Relaxed structures: Zn0.125Cd0.875Te/MgS0.125Te0.875 on MgS0.125Te0.875(001)

Each layer is strained to the substrate's lattice, and an alloy is one quasirandom cell.

Bulk Zn0.125Cd0.875Te, strained in its (001) plane (Zn0.125Cd0.875Te), relaxed in r2SCAN+rVV10:
{"group": "C2", "cell": {"a": 12.702, "b": 12.702, "c": 13.268, "beta": 90.0}, "sites": [["Cd", "4c", 0.1224, 0.8758, 0.3723], ["Cd", "4c", 0.1241, 0.1224, 0.6271], ["Cd", "4c", 0.1243, 0.6274, 0.1218], ["Cd", "4c", 0.1257, 0.6274, 0.628], ["Cd", "4c", 0.1258, 0.1227, 0.1232], ["Cd", "4c", 0.1275, 0.3759, 0.8775], ["Cd", "4c", 0.1277, 0.3741, 0.3724], ["Te", "2a", 0, 0.2501, 0], ["Te", "2a", 0, 0.7615, 0], ["Te", "2b", 0, 0.2491, 0.5], ["Te", "2b", 0, 0.7501, 0.5], ["Te", "4c", 0.0002, 0.5003, 0.7522], ["Te", "4c", 0.0059, 0.994, 0.7581], ["Te", "4c", 0.2434, 0.7552, 0.76], ["Te", "4c", 0.2442, 0.9945, 0.9926], ["Te", "4c", 0.2494, 0.0003, 0.498], ["Te", "4c", 0.25, 0.25, 0.7503], ["Zn", "4c", 0.1229, 0.8746, 0.8778]]}

A superlattice of the two layers (20 Cd, 24 Mg, 4 S, 44 Te and 4 Zn atoms), relaxed in r2SCAN:
96
Lattice="8.9817 0 0 0 8.9817 0 0 0 38.9028" pbc="T T T"
Cd 4.473 4.313 0.644
Cd 4.514 0.156 0.741
Cd 0.007 4.454 0.768
Zn 8.962 0.056 0.855
Te 2.177 0.041 2.341
Te 6.804 0.13 2.424
Te 6.694 4.356 2.432
Te 2.282 4.456 2.404
Cd 6.713 6.736 3.986
Cd 2.267 6.76 4.018
Cd 2.234 2.227 4.114
Zn 6.742 2.245 4.056
Te 4.603 2.239 5.658
Te 8.863 2.253 5.665
Te 4.497 6.734 5.736
Te 8.974 6.728 5.69
Cd 4.507 0.019 7.409
Cd 8.962 0.005 7.379
Cd 4.508 4.463 7.423
Cd 8.966 4.484 7.4
Te 2.234 0.005 9.089
Te 2.23 4.488 9.117
Te 6.752 4.493 9.143
Te 6.745 8.978 9.114
Cd 2.215 2.234 10.826
Cd 6.765 2.229 10.826
Cd 2.214 6.751 10.837
Cd 6.759 6.751 10.834
Te 4.496 2.259 12.488
Te 4.5 6.726 12.51
Te 8.976 2.15 12.58
Te 8.962 6.83 12.602
Cd 4.526 0.012 14.189
Zn 8.961 0.01 14.164
Cd 4.551 4.482 14.224
Cd 8.932 4.478 14.191
Te 2.138 8.975 15.702
Te 6.853 0.094 15.816
Te 2.24 4.509 15.824
Te 6.755 4.406 16.001
Cd 2.225 2.216 17.437
Zn 6.772 2.181 17.488
Cd 2.196 6.778 17.474
Cd 6.79 6.813 17.531
Te 4.575 2.17 19.013
Te 8.914 2.191 19.089
Te 4.464 6.807 19.147
Te 0.035 6.8 19.287
Mg 4.504 4.455 20.602
Mg 8.979 4.428 20.729
Mg 4.317 0.04 20.826
Mg 0.188 0.086 20.927
S 2.297 0.066 22.314
Te 6.699 0.06 22.301
Te 2.3 4.419 22.292
Te 6.692 4.433 22.313
Mg 2.278 6.908 23.64
Mg 6.719 6.746 23.833
Mg 2.437 2.072 23.855
Mg 6.543 2.231 24.02
Te 0.04 2.221 25.347
Te 0.059 6.758 25.342
S 4.45 2.211 25.388
Te 4.439 6.757 25.392
Mg 4.46 4.301 26.806
Mg 4.486 0.176 26.85
Mg 0.005 0.003 27.002
Mg 0.015 4.484 26.962
Te 2.285 4.469 28.549
Te 6.689 4.469 28.545
Te 2.29 0.021 28.564
Te 6.693 0.019 28.559
Mg 6.727 2.233 30.24
Mg 2.249 2.251 30.209
Mg 2.266 6.73 30.176
Mg 6.716 6.748 30.211
Te 0.022 2.212 31.853
Te 4.464 2.219 31.876
Te 0.025 6.781 31.855
Te 4.466 6.765 31.865
Mg 0.016 4.481 33.442
Mg 4.473 4.498 33.459
Mg 0.199 0.03 33.59
Mg 4.3 8.978 33.562
S 2.269 0.031 35.032
Te 6.721 0.038 34.977
Te 6.738 4.446 35.071
Te 2.241 4.47 35.111
Mg 2.224 6.949 36.448
Mg 2.416 2.045 36.571
Mg 6.761 6.771 36.571
Mg 6.548 2.198 36.721
S 4.445 2.192 38.013
Te 0.025 2.111 38.095
Te 4.463 6.765 38.089
Te 0.023 6.877 38.194
